Relaxed structures: I4/mmm Gd2BiO2(001) on F-43m Li2AgSb(110)

6 cells of Gd2BiO2(001) on 3 of Li2AgSb(110), with [010] along [1-1-2]; the film is strained by +3.8% and −2.1% in the plane and −0.4% along its normal. The learned potential PET-MAD placed the film on the substrate, for up to three pairs of terminations. DFT then relaxed up to 6 Å on each side of the interface, with the rest of the substrate held and the rest of the film rigid, and the same atoms of each slab alone.

The interface (30 Ag, 12 Bi, 24 Gd, 60 Li, 24 O and 30 Sb atoms), relaxed in r2SCAN+rVV10:
180
Lattice="4.6549 6.583 0 -9.3098 6.583 0 0 0 48" pbc="T T F"
Sb -4.654 4.939 6.542
Sb 0.001 4.939 6.542
Sb -4.654 11.522 6.542
Li -2.326 3.525 6.64
Li 2.329 3.525 6.64
Li -2.326 10.108 6.64
Li 0.003 1.508 6.874
Li -4.652 8.091 6.874
Li 0.003 8.091 6.874
Ag -6.98 6.361 6.973
Ag -2.325 6.361 6.973
Ag 2.329 6.361 6.973
Sb -2.329 1.697 8.961
Ag -4.655 3.368 8.97
Ag 0 3.368 8.97
Li -4.651 6.456 8.992
Li 0.004 6.456 8.992
Sb -6.984 8.28 8.961
Sb -2.329 8.28 8.961
Ag -4.655 9.951 8.97
Li -4.651 13.039 8.992
Li -2.327 4.828 9.13
Li 2.328 4.828 9.13
Li -2.327 11.411 9.13
Li 0 1.646 11.33
Li -2.327 3.292 11.33
Li 2.327 3.291 11.33
Sb -4.655 4.937 11.33
Sb 0 4.937 11.33
Ag -6.982 6.583 11.33
Ag -2.327 6.583 11.33
Ag 2.327 6.583 11.33
Li -4.655 8.229 11.33
Li 0 8.229 11.33
Li -2.327 9.874 11.33
Sb -4.655 11.52 11.33
Li 0 0 13.658
Sb -2.327 1.646 13.658
Ag -4.655 3.291 13.658
Ag 0 3.292 13.658
Li -6.982 4.937 13.658
Li -2.327 4.937 13.658
Li 2.327 4.937 13.658
Li -4.655 6.583 13.658
Li 0 6.583 13.658
Sb -6.982 8.229 13.658
Sb -2.327 8.229 13.658
Ag -4.655 9.874 13.658
Li 0 1.646 15.985
Li -2.327 3.292 15.985
Li 2.327 3.292 15.985
Sb -4.655 4.937 15.985
Sb 0 4.937 15.985
Ag -6.982 6.583 15.985
Ag -2.327 6.583 15.985
Ag 2.327 6.583 15.985
Li -4.655 8.229 15.985
Li 0 8.229 15.985
Li -2.327 9.874 15.985
Sb -4.655 11.52 15.985
Li 0 0 18.312
Sb -2.327 1.646 18.312
Ag -4.655 3.291 18.312
Ag 0 3.292 18.312
Li -6.982 4.937 18.312
Li -2.327 4.937 18.312
Li 2.327 4.937 18.312
Li -4.655 6.583 18.312
Li 0 6.583 18.312
Sb -6.982 8.229 18.312
Sb -2.327 8.229 18.312
Ag -4.655 9.874 18.312
Li 0 1.646 20.64
Li -2.327 3.292 20.64
Li 2.327 3.292 20.64
Sb -4.655 4.937 20.64
Sb 0 4.937 20.64
Ag -6.982 6.583 20.64
Ag -2.327 6.583 20.64
Ag 2.327 6.583 20.64
Li -4.655 8.229 20.64
Li 0 8.229 20.64
Li -2.327 9.874 20.64
Sb -4.655 11.52 20.64
Li 0 0 22.967
Sb -2.327 1.646 22.967
Ag -4.655 3.291 22.967
Ag 0 3.292 22.967
Li -6.982 4.937 22.967
Li -2.327 4.937 22.967
Li 2.327 4.937 22.967
Li -4.655 6.583 22.967
Li 0 6.583 22.967
Sb -6.982 8.229 22.967
Sb -2.327 8.229 22.967
Ag -4.655 9.874 22.967
Li 2.273 3.288 25.231
Sb -0.048 4.939 25.226
Sb -4.665 11.499 25.238
Li 0.029 1.664 25.321
Li -2.291 3.143 25.289
Sb -4.64 4.854 25.275
Ag -6.976 6.61 25.256
Ag 2.299 6.647 25.349
Ag -2.367 6.78 25.344
Li -4.773 8.412 25.333
Li -2.356 9.809 25.397
Li 0.004 8.342 25.658
Li -2.393 4.934 27.226
Li -4.567 6.577 27.332
Li 2.3 4.769 27.426
Li -6.959 5.123 27.465
Li -9.241 6.559 27.5
Li 0.037 6.335 27.616
Sb -6.862 8.242 27.642
Ag -0.144 3.574 27.774
Sb 2.382 8.149 27.851
Sb -2.254 8.031 27.997
Ag -4.647 10.311 27.977
Ag -4.708 3.848 28.152
Gd 1.084 2.656 30.417
Gd -2.016 4.806 30.386
Gd 3.419 5.908 30.434
Gd -5.107 7.038 30.378
Gd 0.295 8.156 30.4
Gd -2.781 10.302 30.438
O -0.069 0.983 31.384
O -3.169 3.183 31.438
O 2.249 4.283 31.424
O -6.285 5.411 31.408
O -0.858 6.464 31.389
O -3.955 8.667 31.435
O -3.564 5.935 31.509
O 1.845 7.027 31.525
O -6.652 8.125 31.519
O -0.482 3.73 31.553
O -1.228 9.216 31.587
O -4.337 11.418 31.573
Gd -1.633 2.074 32.627
Gd -4.724 4.303 32.614
Gd 0.684 5.39 32.62
Gd -7.822 6.489 32.63
Gd -2.399 7.555 32.624
Gd -5.502 9.761 32.638
Bi 1.088 2.638 34.827
Bi -2.015 4.832 34.827
Bi 3.415 5.929 34.827
Bi -5.119 7.027 34.827
Bi 0.312 8.124 34.827
Bi -2.791 10.318 34.827
Gd -1.632 2.094 37.005
Gd -4.736 4.288 37.005
Gd 0.695 5.385 37.005
Gd -7.839 6.482 37.005
Gd -2.408 7.58 37.005
Gd -5.511 9.774 37.005
O -0.466 3.74 38.03
O -3.569 5.935 38.03
O 1.861 7.032 38.03
O -6.672 8.129 38.03
O -1.242 9.226 38.03
O -4.345 11.421 38.03
O -0.079 0.997 38.131
O -3.182 3.191 38.131
O 2.248 4.288 38.131
O -6.286 5.386 38.131
O -0.855 6.483 38.131
O -3.958 8.677 38.131
Gd 1.084 2.643 39.162
Gd -2.019 4.838 39.162
Gd 3.412 5.935 39.162
Gd -5.122 7.032 39.162
Gd 0.309 8.129 39.162
Gd -2.795 10.323 39.162
Bi -1.637 2.103 41.621
Bi -4.74 4.297 41.621
Bi 0.69 5.394 41.621
Bi -7.844 6.492 41.621
Bi -2.413 7.589 41.621
Bi -5.516 9.783 41.621

The strained slab of I4/mmm Gd2BiO2(001) alone (12 Bi, 24 Gd and 24 O atoms), relaxed in r2SCAN+rVV10:
60
Lattice="4.6549 6.583 0 -9.3098 6.583 0 0 0 24" pbc="T T F"
Gd 1.104 2.617 6.448
Gd -1.999 4.811 6.448
Gd 3.432 5.908 6.448
Gd -5.102 7.005 6.448
Gd 0.329 8.103 6.448
Gd -2.775 10.297 6.448
O -0.059 0.971 7.354
O -3.163 3.165 7.354
O 2.268 4.262 7.354
O -6.266 5.359 7.354
O -0.835 6.457 7.354
O -3.938 8.651 7.354
O -0.447 3.714 7.486
O -3.551 5.908 7.486
O 1.88 7.005 7.486
O -6.654 8.102 7.486
O -1.223 9.2 7.486
O -4.326 11.394 7.486
Gd -1.611 2.068 8.675
Gd -4.714 4.262 8.675
Gd 0.716 5.359 8.675
Gd -7.817 6.457 8.675
Gd -2.387 7.554 8.675
Gd -5.49 9.748 8.675
Bi 1.104 2.616 10.691
Bi -2 4.811 10.691
Bi 3.431 5.908 10.691
Bi -5.103 7.005 10.691
Bi 0.328 8.102 10.691
Bi -2.775 10.297 10.691
Gd -1.617 2.072 12.869
Gd -4.72 4.267 12.869
Gd 0.711 5.364 12.869
Gd -7.823 6.461 12.869
Gd -2.392 7.558 12.869
Gd -5.496 9.752 12.869
O -0.45 3.719 13.894
O -3.554 5.913 13.894
O 1.877 7.011 13.894
O -6.657 8.108 13.894
O -1.226 9.205 13.894
O -4.329 11.399 13.894
O -0.063 0.976 13.995
O -3.167 3.17 13.995
O 2.264 4.267 13.995
O -6.27 5.364 13.995
O -0.839 6.461 13.995
O -3.943 8.656 13.995
Gd 1.1 2.622 15.026
Gd -2.003 4.816 15.026
Gd 3.427 5.913 15.026
Gd -5.106 7.011 15.026
Gd 0.324 8.108 15.026
Gd -2.779 10.302 15.026
Bi -1.621 2.081 17.485
Bi -4.725 4.276 17.485
Bi 0.706 5.373 17.485
Bi -7.828 6.47 17.485
Bi -2.397 7.567 17.485
Bi -5.5 9.762 17.485

The interface (30 Ag, 12 Bi, 24 Gd, 60 Li, 24 O and 30 Sb atoms), relaxed in r2SCAN+rVV10:
180
Lattice="4.6549 6.583 0 -9.3098 6.583 0 0 0 48" pbc="T T F"
Sb -4.654 4.939 6.818
Sb 0.001 4.939 6.818
Sb -4.654 11.522 6.818
Li -2.326 3.525 6.915
Li 2.329 3.525 6.915
Li -2.326 10.108 6.915
Li 0.003 1.508 7.15
Li -4.652 8.091 7.15
Li 0.003 8.091 7.15
Ag -6.98 6.361 7.248
Ag -2.325 6.361 7.248
Ag 2.329 6.361 7.248
Sb -2.329 1.697 9.237
Ag -4.655 3.368 9.245
Ag 0 3.368 9.245
Sb -6.984 8.28 9.237
Sb -2.329 8.28 9.237
Ag -4.655 9.951 9.245
Li -4.651 6.456 9.268
Li 0.004 6.456 9.268
Li -4.651 13.039 9.268
Li -2.327 4.828 9.406
Li 2.328 4.828 9.406
Li -2.327 11.411 9.406
Li 0 1.646 11.605
Li -2.327 3.292 11.605
Li 2.327 3.291 11.605
Sb -4.655 4.937 11.605
Sb 0 4.937 11.605
Ag -6.982 6.583 11.605
Ag -2.327 6.583 11.605
Ag 2.327 6.583 11.605
Li -4.655 8.229 11.605
Li 0 8.229 11.605
Li -2.327 9.874 11.605
Sb -4.655 11.52 11.605
Li 0 0 13.933
Sb -2.327 1.646 13.933
Ag -4.655 3.291 13.933
Ag 0 3.292 13.933
Li -6.982 4.937 13.933
Li -2.327 4.937 13.933
Li 2.327 4.937 13.933
Li -4.655 6.583 13.933
Li 0 6.583 13.933
Sb -6.982 8.229 13.933
Sb -2.327 8.229 13.933
Ag -4.655 9.874 13.933
Li 0 1.646 16.26
Li -2.327 3.292 16.26
Li 2.327 3.292 16.26
Sb -4.655 4.937 16.26
Sb 0 4.937 16.26
Ag -6.982 6.583 16.26
Ag -2.327 6.583 16.26
Ag 2.327 6.583 16.26
Li -4.655 8.229 16.26
Li 0 8.229 16.26
Li -2.327 9.874 16.26
Sb -4.655 11.52 16.26
Li 0 0 18.588
Sb -2.327 1.646 18.588
Ag -4.655 3.291 18.588
Ag 0 3.292 18.588
Li -6.982 4.937 18.588
Li -2.327 4.937 18.588
Li 2.327 4.937 18.588
Li -4.655 6.583 18.588
Li 0 6.583 18.588
Sb -6.982 8.229 18.588
Sb -2.327 8.229 18.588
Ag -4.655 9.874 18.588
Li 0 1.646 20.915
Li -2.327 3.292 20.915
Li 2.327 3.292 20.915
Sb -4.655 4.937 20.915
Sb 0 4.937 20.915
Ag -6.982 6.583 20.915
Ag -2.327 6.583 20.915
Ag 2.327 6.583 20.915
Li -4.655 8.229 20.915
Li 0 8.229 20.915
Li -2.327 9.874 20.915
Sb -4.655 11.52 20.915
Li 0 0 23.243
Sb -2.327 1.646 23.243
Ag -4.655 3.291 23.243
Ag 0 3.292 23.243
Li -6.982 4.937 23.243
Li -2.327 4.937 23.243
Li 2.327 4.937 23.243
Li -4.655 6.583 23.243
Li 0 6.583 23.243
Sb -6.982 8.229 23.243
Sb -2.327 8.229 23.243
Ag -4.655 9.874 23.243
Ag 2.293 6.527 25.449
Li -2.23 3.289 25.519
Li 2.283 3.354 25.5
Sb -4.59 4.959 25.545
Ag -2.29 6.527 25.516
Li -4.67 8.176 25.517
Sb -4.683 11.52 25.535
Sb 0.017 4.97 25.555
Ag -6.955 6.482 25.561
Li 0.026 8.237 25.599
Li -2.296 10.124 25.792
Li -0.02 1.282 25.869
Ag 0.074 3.255 27.706
Sb 2.354 8.204 27.716
Ag -4.675 9.788 27.743
Ag -4.601 3.256 27.847
Sb -6.98 8.214 27.767
Sb -2.323 8.236 27.832
Li -2.289 4.753 27.933
Li 2.538 5.026 27.854
Li -4.671 6.562 28.017
Li 0.05 6.702 28.037
Li -2.412 10.984 29.017
Li -0.114 0.614 29.143
Bi -0.871 3.351 30.424
Bi -3.969 4.975 30.36
Bi 1.398 5.845 30.381
Bi -5.139 10.92 30.394
Bi -6.723 7.074 30.474
Bi -1.682 8.345 30.662
Gd 1.841 3.468 32.732
Gd -1.269 5.654 32.735
Gd 4.154 6.737 32.699
Gd -4.36 7.857 32.68
Gd 1.069 8.959 32.665
Gd -2.049 11.109 32.672
O 0.676 1.801 33.736
O -5.543 6.195 33.707
O -0.107 7.316 33.74
O -3.202 9.497 33.744
O -2.443 4.006 33.768
O 3 5.112 33.794
O 2.606 7.855 33.831
O -0.495 10.032 33.832
O -3.593 12.232 33.832
O 0.284 4.557 33.904
O -2.836 6.758 33.874
O -5.906 8.94 33.863
Gd -0.882 2.899 34.929
Gd -4.002 5.105 34.918
Gd 1.443 6.221 34.935
Gd -7.08 7.289 34.913
Gd -1.655 8.4 34.934
Gd -4.75 10.59 34.934
Bi 1.835 3.46 37.091
Bi -1.268 5.655 37.091
Bi 4.162 6.752 37.091
Bi -4.372 7.849 37.091
Bi 1.059 8.946 37.091
Bi -2.044 11.14 37.091
Gd -0.878 2.916 39.116
Gd -3.982 5.11 39.116
Gd 1.449 6.207 39.116
Gd -7.085 7.304 39.116
Gd -1.654 8.402 39.116
Gd -4.757 10.596 39.116
O 0.288 4.563 40.277
O -2.815 6.758 40.277
O 2.615 7.855 40.277
O -5.919 8.952 40.277
O -0.488 10.049 40.277
O -3.591 12.243 40.277
O 0.675 1.818 40.397
O -2.428 4.013 40.397
O 3.003 5.11 40.397
O -5.531 6.207 40.397
O -0.1 7.304 40.397
O -3.204 9.498 40.397
Gd 1.839 3.466 41.264
Gd -1.264 5.66 41.264
Gd 4.167 6.757 41.264
Gd -4.367 7.854 41.264
Gd 1.063 8.951 41.264
Gd -2.04 11.146 41.264

The strained slab of I4/mmm Gd2BiO2(001) alone (12 Bi, 24 Gd and 24 O atoms), relaxed in r2SCAN+rVV10:
60
Lattice="4.6549 6.583 0 -9.3098 6.583 0 0 0 25.6" pbc="T T F"
Bi -0.484 3.862 7.025
Bi -2.949 5.71 7.014
Bi -7.704 6.617 7.247
Bi 1.593 6.037 7.364
Bi -4.976 10.836 7.351
Bi -1.604 8.338 7.519
Gd -4.29 7.85 9.727
Gd -2.11 11.112 9.733
Gd 1.859 3.479 9.796
Gd 4.197 6.666 9.828
Gd 1.039 8.87 9.762
Gd -1.211 5.675 9.85
O -5.508 6.168 10.732
O 0.685 1.795 10.815
O -2.423 3.976 10.777
O 3.01 5.067 10.914
O -0.059 7.305 10.914
O 2.616 7.832 10.905
O -5.891 8.907 10.888
O -3.207 9.469 10.853
O -0.48 10.021 10.867
O 0.324 4.535 10.991
O -2.813 6.755 10.969
O -3.576 12.187 11.008
Gd -0.875 2.882 11.991
Gd -3.985 5.077 11.952
Gd -7.038 7.278 11.96
Gd -1.641 8.409 12.021
Gd -4.752 10.531 12.043
Gd 1.484 6.192 12.065
Bi 1.86 3.445 14.183
Bi -1.244 5.639 14.183
Bi 4.187 6.736 14.183
Bi -4.347 7.833 14.183
Bi 1.084 8.931 14.183
Bi -2.019 11.125 14.183
Gd -0.853 2.9 16.208
Gd -3.957 5.095 16.208
Gd 1.474 6.192 16.208
Gd -7.06 7.289 16.208
Gd -1.629 8.386 16.208
Gd -4.732 10.58 16.208
O 0.313 4.548 17.369
O -2.79 6.742 17.369
O 2.64 7.839 17.369
O -5.894 8.936 17.369
O -0.463 10.034 17.369
O -3.566 12.228 17.369
O 0.7 1.803 17.489
O -2.403 3.997 17.489
O 3.028 5.094 17.489
O -5.506 6.191 17.489
O -0.076 7.289 17.489
O -3.179 9.483 17.489
Gd 1.864 3.45 18.355
Gd -1.239 5.644 18.355
Gd 4.192 6.742 18.355
Gd -4.342 7.839 18.355
Gd 1.088 8.936 18.355
Gd -2.015 11.13 18.355
